Relaxed point defects in ThNiN2 (P-421m)

Each is one defect in a periodic cell, named by the atoms that it adds and removes. Nearby atoms may have rearranged, and its site needn't be the most stable one. Unless it was free, the lattice is the bulk crystal's, which may come from another functional.

One N vacancy (N31Ni16Th16), relaxed in r2SCAN:
63
Lattice="5.4435 5.4435 -6.9427 5.4435 -5.4435 -6.9427 -5.4435 -5.4435 -6.9427" pbc="T T T"
N 3.943 -6.665 -17.39
Ni 2.721 -8.162 -17.344
N 4.209 -3.956 -17.283
Th 2.767 -5.399 -15.634
Th 5.452 -2.713 -15.579
Ni 0.01 -10.856 -13.886
N 1.22 -9.301 -13.886
N 3.993 -6.775 -13.884
N 1.39 -4.172 -13.884
N 4.052 -4.114 -13.887
N 6.735 -4.016 -13.886
Ni 2.708 -2.722 -13.886
N 4.149 -1.431 -13.886
N 1.45 -1.263 -13.887
N 6.884 -1.281 -13.886
Th -0.003 -2.719 -12.161
Th 5.452 -2.713 -12.194
Th 2.732 -0.002 -12.16
Th 8.156 -0.009 -12.168
Th -0.037 -8.202 -12.105
Th 2.767 -5.399 -12.136
N 4.209 -3.956 -10.489
Ni 2.721 -8.161 -10.428
N 1.214 -6.951 -10.428
N -1.517 -6.651 -10.411
N 3.944 -6.665 -10.378
Ni 0.004 -5.444 -10.428
N 1.501 -4.222 -10.378
N -1.204 -3.926 -10.415
Ni 2.714 -2.716 -10.419
N 1.203 -1.519 -10.416
N 6.657 -1.508 -10.403
N 3.927 -1.207 -10.418
Ni 0.006 -0.008 -10.41
Ni 5.447 -0.001 -10.401
N 1.514 1.205 -10.411
N 6.944 1.222 -10.448
N 4.239 1.517 -10.415
Th 2.712 -5.453 -8.659
Th -2.711 -5.446 -8.67
Th 5.407 -2.758 -8.725
Th 0.003 -2.725 -8.669
Th 2.72 0.01 -8.67
Th 5.44 2.725 -8.669
Ni 0.005 -5.432 -6.943
N -1.428 -4.169 -6.944
N 3.955 -4.21 -6.942
N 1.267 -3.964 -6.943
Ni -2.697 -2.76 -6.944
Ni 2.753 -2.712 -6.943
N 4.308 -1.502 -6.943
N 1.459 -1.272 -6.944
Ni 0 -0.014 -6.943
Ni 5.405 0.025 -6.944
N 3.996 1.293 -6.944
Ni 2.733 2.727 -6.943
N 4.201 3.989 -6.943
Th 0.003 -2.725 -5.218
Th 2.72 0.01 -5.217
Ni 2.714 -2.715 -3.468
N 1.203 -1.519 -3.473
Ni 0.006 -0.008 -3.476
N 1.514 1.205 -3.475
